Relaxed crystal structures

K6HgSe4 (P63mc), relaxed in r2SCAN+rVV10:
{"group": "P6_3mc", "cell": {"a": 10.352, "c": 7.797}, "sites": [["K", "6c", 0.1496, 0.8504, 0], ["K", "6c", 0.4754, 0.5246, 0.3223], ["Hg", "2b", "1/3", "2/3", 0.697], ["Se", "2b", "1/3", "2/3", 0.0476], ["Se", "6c", 0.1893, 0.8107, 0.5935]]}

K6CdTe4 (P63mc), relaxed in r2SCAN+rVV10:
{"group": "P6_3mc", "cell": {"a": 11.067, "c": 8.16}, "sites": [["K", "6c", 0.1499, 0.8501, 0], ["K", "6c", 0.4787, 0.5213, 0.31], ["Cd", "2b", "1/3", "2/3", 0.6859], ["Te", "2b", "1/3", "2/3", 0.0383], ["Te", "6c", 0.1906, 0.8094, 0.5817]]}

K6HgTe4 (P63mc), relaxed in r2SCAN+rVV10:
{"group": "P6_3mc", "cell": {"a": 11.101, "c": 8.056}, "sites": [["K", "6c", 0.1508, 0.8492, 0], ["K", "6c", 0.4815, 0.5185, 0.3054], ["Hg", "2b", "1/3", "2/3", 0.6789], ["Te", "2b", "1/3", "2/3", 0.0379], ["Te", "6c", 0.1901, 0.8099, 0.5732]]}

Cs6HgSe4 (P63mc), relaxed in r2SCAN+rVV10:
{"group": "P6_3mc", "cell": {"a": 11.14, "c": 8.469}, "sites": [["Cs", "6c", 0.1488, 0.8512, 0], ["Cs", "6c", 0.474, 0.526, 0.3141], ["Hg", "2b", "1/3", "2/3", 0.6933], ["Se", "2b", "1/3", "2/3", 0.0195], ["Se", "6c", 0.1971, 0.8029, 0.5987]]}

Na6CdTe4 (P63mc), relaxed in r2SCAN+rVV10:
{"group": "P6_3mc", "cell": {"a": 10.122, "c": 7.63}, "sites": [["Na", "6c", 0.1521, 0.8479, 0], ["Na", "6c", 0.4736, 0.5264, 0.3304], ["Cd", "2b", "1/3", "2/3", 0.7032], ["Te", "2b", "1/3", "2/3", 0.0761], ["Te", "6c", 0.1804, 0.8196, 0.5923]]}

Cs6HgTe4 (P63mc), relaxed in r2SCAN+rVV10:
{"group": "P6_3mc", "cell": {"a": 11.92, "c": 8.7}, "sites": [["Cs", "6c", 0.1506, 0.8494, 0], ["Cs", "6c", 0.4803, 0.5197, 0.2989], ["Hg", "2b", "1/3", "2/3", 0.6737], ["Te", "2b", "1/3", "2/3", 0.0104], ["Te", "6c", 0.1974, 0.8026, 0.5777]]}

Na6CdTe4 (P-42m), relaxed in r2SCAN+rVV10:
{"group": "P-42m", "cell": {"a": 7.062, "c": 7.126}, "sites": [["Cd", "1a", 0, 0, 0], ["Na", "1b", 0.5, 0.5, 0.5], ["Na", "1d", 0.5, 0.5, 0], ["Na", "2e", 0.5, 0, 0], ["Na", "2f", 0.5, 0, 0.5], ["Te", "4n", 0.2387, 0.2387, 0.2412]]}

Rb6ZnTe4 (P63mc), relaxed in r2SCAN+rVV10:
{"group": "P6_3mc", "cell": {"a": 11.232, "c": 8.551}, "sites": [["Rb", "6c", 0.1477, 0.8523, 0], ["Rb", "6c", 0.4774, 0.5226, 0.3089], ["Zn", "2b", "1/3", "2/3", 0.694], ["Te", "2b", "1/3", "2/3", 0.0131], ["Te", "6c", 0.1995, 0.8005, 0.5948]]}

K6CdTe4 (P63mc), relaxed in r2SCAN:
{"group": "P6_3mc", "cell": {"a": 11.096, "c": 8.377}, "sites": [["K", "6c", 0.1497, 0.8503, 0], ["K", "6c", 0.4763, 0.5237, 0.3183], ["Cd", "2b", "1/3", "2/3", 0.6973], ["Te", "2b", "1/3", "2/3", 0.0428], ["Te", "6c", 0.1907, 0.8093, 0.5932]]}

Li6ZnTe4 (P63mc), relaxed in r2SCAN+rVV10:
{"group": "P6_3mc", "cell": {"a": 9.115, "c": 7.117}, "sites": [["Li", "6c", 0.1578, 0.8422, 0], ["Li", "6c", 0.4662, 0.5338, 0.3574], ["Zn", "2b", "1/3", "2/3", 0.7174], ["Te", "2b", "1/3", "2/3", 0.0951], ["Te", "6c", 0.1748, 0.8252, 0.6067]]}

Cs6CdTe4 (P63mc), relaxed in r2SCAN+rVV10:
{"group": "P6_3mc", "cell": {"a": 11.878, "c": 8.819}, "sites": [["Cs", "6c", 0.1497, 0.8503, 0], ["Cs", "6c", 0.4779, 0.5221, 0.3033], ["Cd", "2b", "1/3", "2/3", 0.6823], ["Te", "2b", "1/3", "2/3", 0.0119], ["Te", "6c", 0.1981, 0.8019, 0.5861]]}
